Relaxed crystal structures

ZrVO4 (P2/c), relaxed in r2SCAN:
{"group": "P2/c", "cell": {"a": 4.86, "b": 5.153, "c": 5.02, "beta": 97.07}, "sites": [["Zr", "2e", 0, 0.2393, 0.25], ["V", "2f", 0.5, 0.6965, 0.25], ["O", "4g", 0.2379, 0.0812, 0.5965], ["O", "4g", 0.2548, 0.4343, 0.9834]]}
